Relaxed structures from a DFT study of these cases:
- C on Si's site with added H near the interface of HfO2/SiO2 on Si0.75Ge0.25(001) strained to Si
- C on Si's site near the interface of HfO2/SiO2 on Si0.75Ge0.25(001) strained to Si

They can include metastable forms and reference structures, such as a clean host or a free molecule. Learned potentials proposed many of the starting structures, and made any amorphous part.

A periodic cell (Ge22H5Hf33O130Si100, net moment 1 μB), relaxed in HSE06:
290
Lattice="10.8885 0 0 0 10.8885 0 1.0626 -0.3853 38.1647" pbc="T T T"
O 2.835 2.772 0.102
Si 4.036 3.871 0.235
O 8.306 8.149 0.151
Si 9.471 9.281 0.21
Si 1.588 1.756 0.339
Si 1.995 7.074 0.293
Si 4.061 9.403 0.28
Si 7.194 7 0.411
Si 7.489 1.815 0.504
Si 9.122 3.579 0.505
Ge 2.817 0.062 1.545
Si 0.243 8.152 1.498
Si 8.506 0.063 1.641
Si 5.667 2.795 1.62
Si 3.055 5.519 1.642
Ge 5.577 8.203 1.639
Ge 8.281 5.401 1.743
Ge 0.054 2.766 1.772
Si 4.29 1.383 2.925
Si 9.807 6.796 2.943
Ge 1.55 4.218 3.003
Si 1.507 9.534 2.976
Ge 7.019 9.626 2.977
Si 4.323 6.818 3.11
Si 9.752 1.306 3.182
Si 6.893 4.113 3.154
Ge 2.935 2.736 4.347
Ge 8.407 8.156 4.333
Si 5.611 0.072 4.364
Si 8.331 2.732 4.432
Si 0.174 5.512 4.426
Si 2.901 8.215 4.37
Si 0.247 -0.032 4.474
Si 5.625 5.5 4.532
Si 1.515 6.883 5.732
Si 4.266 9.601 5.746
Si 1.573 1.388 5.798
Si 6.954 1.4 5.762
Si 4.22 4.125 5.783
Si 9.708 4.116 5.79
Si 7.03 6.869 5.819
Si 9.719 9.537 5.764
Ge 8.344 0.024 7.128
Ge 2.798 5.474 7.124
Si 5.674 8.297 7.119
Si 2.953 0.068 7.16
Si 11.082 2.742 7.155
Ge 5.595 2.757 7.162
Si 8.375 5.488 7.186
Ge 11.038 8.168 7.166
H 5.48 5.666 7.41
Si 4.555 6.589 8.282
Si 9.767 1.338 8.516
Ge 1.611 9.528 8.522
Si 4.293 1.375 8.586
Si 1.517 4.097 8.562
Ge 7.022 4.096 8.588
Si 9.717 6.796 8.599
Si 7.015 9.561 8.569
Si 5.691 0.034 9.937
Si 11.066 -0.036 9.907
Si 2.949 2.794 9.899
Ge 3.022 8.101 9.906
Si 8.356 8.179 9.939
Ge 8.395 2.651 9.962
Si 5.665 5.43 10.027
Si 11.084 5.442 9.956
Si 1.561 1.38 11.119
Si 9.71 4.095 11.291
Si 1.583 6.788 11.309
Si 7 6.831 11.313
Si 4.392 9.521 11.26
Si 9.704 9.526 11.346
Si 7.01 1.324 11.407
Si 4.302 4.091 11.387
Ge 2.958 0.071 12.486
Ge 11.071 2.641 12.549
Si 2.977 5.523 12.713
Ge 8.343 5.453 12.702
Si 11.108 8.161 12.668
Si 8.344 -0.046 12.801
Si 5.666 2.707 12.771
Ge 5.694 8.19 12.764
Ge 1.572 4.055 13.892
Si 1.651 9.572 13.867
Si 4.29 1.294 14.062
Si 9.774 1.301 14.062
Si 9.757 6.831 14.073
Si 6.984 4.084 14.161
Si 4.245 6.899 14.187
Ge 7.048 9.51 14.363
Si 2.648 2.475 15.226
Si 10.918 5.189 15.231
Si 0.551 0.155 15.289
Si 8.71 2.948 15.317
Si 3.265 8.754 15.348
Si 5.849 5.742 15.449
Si 5.06 10.398 15.399
Si 8.264 7.811 15.628
O 1.571 1.354 15.725
O 9.809 4.084 15.783
O 7.076 6.728 15.879
H 0.787 5.791 16.345
O 3.071 3.264 16.579
O 8.174 2.179 16.655
O 11.199 10.226 16.694
H 5.284 -0.049 16.805
O 2.484 8.64 16.819
O 5.13 5.39 16.868
O 8.91 8.049 17.122
Si 1.285 9.351 17.672
O 6.48 3.531 18.049
Si 2.596 3.361 18.119
Si 7.866 2.702 18.154
O 1.077 3.964 18.233
O 10.053 5.898 18.171
Si 5.321 4.632 18.272
Si 9.802 7.485 18.362
O 11.231 8.238 18.37
O 9.23 3.459 18.635
O 2.673 1.891 18.755
O 3.832 4.2 18.779
Si 10.51 4.472 18.808
O 1.964 10.254 18.828
O 7.467 1.488 19.117
O 5.947 5.553 19.448
Si 2.057 0.74 19.683
O 9.026 7.735 19.791
O 11.441 1.244 20.049
O 6.658 10.067 20.133
Si 7.524 0.537 20.408
O 10.719 4.698 20.381
O 9.116 0.243 20.612
O 2.915 0.562 21.032
Si 6.374 5.177 20.965
Si 10.381 1.016 21.218
O 7.814 4.523 21.25
Si 9.194 7.975 21.387
Hf 5.99 8.788 21.457
O 5.266 4.156 21.597
O 6.366 6.65 21.663
O 7.058 1.202 21.794
O 3.237 5.755 21.833
O 10.351 8.936 21.779
Hf 9.705 4.45 21.989
O 4.145 8.222 22.041
O 10.024 2.4 22.059
O 9.311 6.562 22.231
O 7.845 8.545 22.197
O 2.843 3.142 22.333
O 1.55 7.701 22.314
Si 3.876 4.365 22.357
O 11.036 0.269 22.5
Si 3.009 7.185 22.534
O 5.409 10.249 22.738
Hf 3.126 1.03 22.941
O 11.267 4.798 23.312
Hf 0.692 9.23 23.295
O 2.588 9.952 23.448
Hf 7.568 6.626 23.486
Hf 6.57 0.842 23.685
O 4.883 1.93 23.734
O 1.575 1.815 23.883
O 3.83 4.596 24.011
O 6.46 5.003 23.988
Hf 10.427 1.537 24.114
O 8.844 4.857 24.108
O 8.396 1.977 24.163
O 3.342 7.207 24.206
O 5.872 7.601 24.206
Hf 1.833 3.825 24.339
Hf 4.437 9.188 24.288
O 11.452 7.822 24.824
Hf 10.414 6.027 24.891
O 8.717 7.433 24.942
O 10.631 10.606 24.898
O 6.209 10.15 25.056
O 3.701 0.329 25.228
Hf 7.489 3.602 25.177
Hf 5.032 5.912 25.152
O 10.994 3.059 25.421
O 1.366 5.479 25.617
O 6.564 1.672 25.688
Hf 4.527 2.184 25.868
O 2.704 3.001 26.054
O 5.574 4.003 26.093
Hf 2.147 7.311 26.172
O 3.698 8.77 26.186
O 6.687 6.264 26.49
O 3.744 6.021 26.669
O 8.598 9.761 26.681
O 9.777 5.992 26.767
Hf 6.816 -0.25 26.916
Hf 8.291 7.575 26.942
O 1.447 0.767 27.019
O 1.272 9.115 27.033
Hf 10.517 10.421 26.952
O 7.975 3.749 27.072
Hf 3.01 10.465 27.071
O 9.919 1.45 27.204
Hf 0.927 2.705 27.322
O 4.682 0.893 27.508
O 6.494 8.819 27.723
Hf 6.501 4.914 28.059
O 1.933 6.895 28.227
O 9.967 7.929 28.179
O 7.251 1.135 28.343
O 10.376 3.908 28.361
Hf 8.863 2.493 28.541
O 2.232 3.778 28.48
O 4.899 3.677 28.63
Hf 3.37 5.462 28.653
O 8.016 6.17 28.706
Hf 9.948 5.852 28.907
O 5.208 6.393 29.007
O 2.763 9.712 29.033
O 10.612 10.322 29.031
Hf 0.823 8.505 29.136
Hf 5.585 1.877 29.363
O 0.911 1.862 29.519
O 7.288 3.46 29.569
Hf 5.758 8.33 29.552
O 5.394 10.481 29.81
O 3.72 1.504 30.057
O 11.056 6.931 30.271
O 9.257 1.865 30.429
Hf 2.345 2.965 30.363
O 2.883 5.099 30.535
O 7.37 8.216 30.534
Hf 10.882 0.479 30.743
Hf 3.599 10.363 30.683
O 9.534 4.642 30.913
O 0.894 9.352 31.043
O 4.403 8.479 31.056
O 5.845 2.49 31.404
Hf 7.919 3.235 31.559
O 1.937 0.841 31.76
O 1.053 3.68 31.823
Si 10.574 4.489 32.127
Si 7.706 8.404 32.1
O 3.501 3.382 32.221
O 7.064 4.917 32.243
Hf 11.153 7.859 32.302
O 9.871 0.092 32.438
O 2.39 7.208 32.418
O 9.164 7.841 32.356
O 7.46 9.947 32.485
Hf 2.508 5.182 32.616
Si 4.82 2.594 32.672
O 7.807 1.701 32.793
O 11.233 5.805 32.773
O 6.499 7.585 32.912
O 3.205 9.836 32.86
O 4.242 1.115 33.038
Si 8.404 0.243 33.089
O 4.724 5.948 33.102
Hf 4.048 7.948 33.122
Si 2.734 0.469 33.15
O 9.763 3.581 33.235
Si 6.372 5.936 33.249
O 5.418 3.306 34.01
O 11.179 8.71 34.093
O 1.911 0.781 34.464
O 2.432 5.197 34.576
O 8.256 0.062 34.711
O 7.18 5.841 34.662
Si 9.974 3.427 34.895
O 3.411 7.605 34.976
O 11.499 2.879 35.236
O 8.786 2.493 35.425
O 9.618 4.902 35.436
O 9.256 7.457 35.405
O 3.476 2.526 35.492
Si 5.1 2.784 35.537
Si 10.75 8.131 35.527
Si 1.945 1.951 35.596
Si 8.478 6.056 35.624
Si 2.435 6.445 35.599
Si 7.796 1.235 35.72
O 6.186 1.561 35.664
O 11.819 6.976 35.882
O 5.43 3.773 36.792
O 10.803 9.201 36.778
O 1.856 1.257 37.053
O 2.838 5.872 37.068
O 7.857 5.995 37.12
O 8.103 0.78 37.228
H 5.776 9.594 37.241
H 10.674 3.63 37.35
O 4.018 7.915 37.971

A periodic cell (Ge22H5Hf33O130Si100, charge -1), relaxed in HSE06:
290
Lattice="10.8885 0 0 0 10.8885 0 1.0626 -0.3853 38.1647" pbc="T T T"
O 2.839 2.763 0.078
O 8.314 8.134 0.128
Si 4.039 3.862 0.242
Si 9.472 9.273 0.221
Si 1.595 1.747 0.346
Si 1.996 7.069 0.308
Si 4.064 9.39 0.289
Si 7.199 6.992 0.419
Si 7.491 1.805 0.515
Si 9.127 3.566 0.509
Si 0.244 8.145 1.511
Ge 2.823 0.054 1.553
Si 5.668 2.783 1.625
Si 3.058 5.51 1.649
Ge 5.582 8.191 1.646
Si 8.504 0.051 1.651
Ge 8.293 5.393 1.745
Ge 0.061 2.758 1.777
Si 4.29 1.378 2.938
Ge 1.555 4.21 3.013
Si 9.806 6.793 2.959
Si 1.512 9.527 2.987
Ge 7.021 9.612 2.992
Si 4.328 6.807 3.119
Si 9.757 1.296 3.187
Si 6.901 4.103 3.151
Si 5.61 0.058 4.372
Ge 2.941 2.733 4.364
Si 8.337 2.722 4.437
Si 0.186 5.511 4.434
Ge 8.398 8.139 4.357
Si 2.907 8.206 4.38
Si 0.249 -0.04 4.485
Si 5.635 5.482 4.531
Si 1.58 1.376 5.811
Si 6.965 1.379 5.765
Si 4.241 4.116 5.796
Si 9.725 4.105 5.792
Si 7.02 6.838 5.843
Si 1.528 6.873 5.751
Si 9.728 9.521 5.777
Si 4.269 9.591 5.764
Ge 8.356 0.013 7.138
Ge 2.833 5.471 7.131
Si 5.667 8.272 7.13
Si 2.944 0.05 7.177
Si 0.201 2.734 7.164
Ge 5.603 2.732 7.156
Si 8.394 5.476 7.181
Ge 11.06 8.172 7.184
H 5.535 5.646 7.377
Si 4.554 6.59 8.31
Si 9.759 1.347 8.53
Si 4.292 1.367 8.589
Si 1.523 4.105 8.559
Ge 7.009 4.107 8.558
Si 9.724 6.795 8.599
Ge 1.614 9.526 8.573
Si 7.006 9.557 8.566
Ge 3.08 8.038 9.827
Si 5.679 0.021 9.947
Si 11.058 -0.025 9.902
Ge 8.378 2.668 9.943
Si 2.949 2.796 9.898
Si 8.352 8.179 9.936
Si 5.662 5.427 10.002
Si 11.097 5.455 9.963
Si 1.555 1.388 11.123
Si 4.34 9.515 11.244
Si 9.704 4.104 11.278
Si 1.596 6.833 11.292
Si 6.989 6.828 11.303
Si 9.698 9.534 11.343
Si 7.004 1.332 11.396
Si 4.304 4.1 11.38
Ge 2.967 0.087 12.484
Ge 11.061 2.653 12.538
Si 2.969 5.539 12.694
Ge 8.345 5.472 12.69
Ge 5.673 8.197 12.737
Si 11.105 8.167 12.661
Si 8.338 -0.036 12.791
Si 5.659 2.714 12.763
Ge 1.569 4.066 13.878
Si 1.646 9.587 13.86
Si 4.288 1.309 14.065
Si 9.768 1.31 14.056
Si 6.985 4.097 14.144
Si 9.756 6.844 14.072
Si 4.241 6.902 14.177
Ge 7.035 9.51 14.342
Si 2.644 2.486 15.215
Si 10.915 5.197 15.22
Si 0.551 0.17 15.28
Si 8.707 2.964 15.302
Si 3.26 8.759 15.333
Si 5.849 5.75 15.434
Si 5.054 10.401 15.388
Si 8.253 7.819 15.615
O 1.569 1.367 15.733
O 9.808 4.093 15.792
O 7.069 6.735 15.895
H 0.781 5.791 16.344
O 3.064 3.278 16.577
O 8.164 2.202 16.651
O 11.195 10.245 16.697
H 5.281 -0.056 16.798
O 2.481 8.647 16.817
O 5.137 5.381 16.862
O 8.898 8.061 17.122
Si 1.281 9.36 17.657
Si 7.866 2.709 18.148
Si 2.593 3.372 18.11
O 6.473 3.528 18.094
O 1.074 3.972 18.242
O 10.046 5.911 18.182
Si 5.314 4.638 18.267
Si 9.796 7.501 18.35
O 11.224 8.254 18.371
O 9.226 3.468 18.647
O 2.671 1.904 18.759
O 3.826 4.21 18.783
Si 10.506 4.482 18.8
O 1.96 10.258 18.829
O 7.49 1.482 19.112
O 5.934 5.567 19.449
Si 2.053 0.745 19.67
O 9.026 7.746 19.793
O 11.437 1.249 20.047
O 6.66 10.071 20.137
Si 7.528 0.542 20.405
O 10.715 4.705 20.38
O 9.114 0.239 20.636
O 2.908 0.569 21.028
Si 6.367 5.18 20.959
Si 10.384 1.018 21.219
O 7.808 4.532 21.257
Si 9.191 7.977 21.386
Hf 5.989 8.786 21.447
O 5.263 4.158 21.599
O 6.357 6.649 21.668
O 7.051 1.212 21.789
O 3.234 5.76 21.836
O 10.34 8.94 21.801
Hf 9.703 4.454 21.979
O 10.026 2.401 22.065
O 4.146 8.227 22.054
O 9.31 6.564 22.235
O 7.838 8.542 22.198
O 2.836 3.148 22.334
O 1.549 7.707 22.318
Si 3.872 4.368 22.355
O 11.049 0.275 22.5
Si 3.007 7.189 22.538
O 5.416 10.246 22.735
Hf 3.118 1.034 22.929
O 11.263 4.799 23.314
Hf 0.692 9.236 23.299
Hf 7.565 6.622 23.481
O 2.591 9.957 23.45
Hf 6.567 0.844 23.676
O 4.876 1.927 23.73
O 1.576 1.82 23.888
O 3.828 4.597 24.011
O 6.457 5 23.991
Hf 10.427 1.542 24.111
O 8.841 4.859 24.113
O 8.395 1.977 24.164
O 3.338 7.207 24.21
O 5.87 7.598 24.214
Hf 1.832 3.828 24.339
Hf 4.439 9.188 24.285
O 11.45 7.827 24.828
Hf 10.412 6.03 24.888
O 8.712 7.433 24.942
O 10.63 10.61 24.898
O 6.211 10.152 25.053
O 3.703 0.327 25.236
Hf 7.488 3.602 25.177
Hf 5.03 5.911 25.154
O 10.993 3.06 25.423
O 1.363 5.482 25.617
O 6.561 1.673 25.684
Hf 4.524 2.181 25.864
O 2.703 3.004 26.055
O 5.573 4.002 26.097
Hf 2.146 7.312 26.173
O 3.698 8.77 26.187
O 6.686 6.264 26.494
O 3.742 6.02 26.671
O 8.599 9.762 26.682
O 9.776 5.995 26.766
Hf 6.816 -0.246 26.913
Hf 8.291 7.574 26.942
O 1.449 0.767 27.02
O 1.273 9.117 27.036
Hf 10.518 10.422 26.953
O 7.975 3.749 27.072
Hf 3.012 10.465 27.074
O 9.92 1.45 27.207
Hf 0.929 2.705 27.324
O 4.685 0.895 27.509
O 6.492 8.824 27.722
Hf 6.502 4.913 28.061
O 1.936 6.898 28.229
O 9.966 7.93 28.18
O 7.252 1.137 28.341
O 10.377 3.91 28.359
Hf 8.865 2.494 28.543
O 2.232 3.781 28.481
O 4.899 3.681 28.635
Hf 3.371 5.463 28.657
O 8.016 6.17 28.706
Hf 9.948 5.853 28.909
O 5.209 6.395 29.007
O 2.764 9.714 29.039
O 10.613 10.323 29.031
Hf 0.823 8.505 29.14
Hf 5.587 1.878 29.366
O 0.912 1.864 29.517
O 7.291 3.461 29.57
Hf 5.758 8.334 29.553
O 5.399 10.487 29.814
O 3.72 1.506 30.053
O 11.058 6.929 30.268
O 9.261 1.866 30.427
Hf 2.346 2.967 30.365
O 2.884 5.099 30.536
O 7.37 8.214 30.532
Hf 10.885 0.479 30.746
Hf 3.603 10.366 30.688
O 9.536 4.644 30.909
O 0.889 9.351 31.046
O 4.405 8.482 31.055
O 5.844 2.493 31.402
Hf 7.921 3.236 31.564
O 1.937 0.839 31.757
O 1.053 3.679 31.822
Si 10.574 4.488 32.128
Si 7.707 8.401 32.099
O 3.5 3.38 32.22
O 7.063 4.919 32.239
O 9.166 7.836 32.348
Hf 11.155 7.859 32.313
O 9.871 0.093 32.436
O 2.391 7.207 32.418
O 7.463 9.944 32.48
Hf 2.509 5.18 32.624
Si 4.821 2.592 32.675
O 7.804 1.695 32.782
O 11.234 5.804 32.772
O 6.5 7.584 32.91
O 3.202 9.833 32.857
O 4.242 1.108 33.022
Si 8.404 0.241 33.09
O 4.726 5.948 33.099
Hf 4.047 7.946 33.13
Si 2.733 0.468 33.151
O 9.759 3.58 33.23
Si 6.373 5.934 33.252
O 5.421 3.302 34.009
O 11.172 8.714 34.094
O 1.91 0.778 34.461
O 2.438 5.199 34.577
O 8.253 0.06 34.708
O 7.182 5.838 34.66
Si 9.974 3.424 34.897
O 3.41 7.602 34.973
O 11.502 2.875 35.221
O 8.782 2.488 35.41
O 9.618 4.901 35.426
O 9.254 7.454 35.394
O 3.477 2.522 35.474
Si 5.101 2.781 35.544
Si 10.745 8.132 35.534
Si 1.947 1.947 35.6
Si 8.478 6.054 35.631
Si 2.434 6.443 35.609
Si 7.796 1.23 35.726
O 6.186 1.554 35.655
O 11.815 6.971 35.863
O 5.433 3.771 36.789
O 10.807 9.196 36.78
O 1.86 1.252 37.05
O 2.832 5.871 37.071
O 7.858 5.989 37.12
O 8.111 0.776 37.226
H 5.776 9.579 37.244
H 10.666 3.599 37.341
O 4.02 7.905 37.968
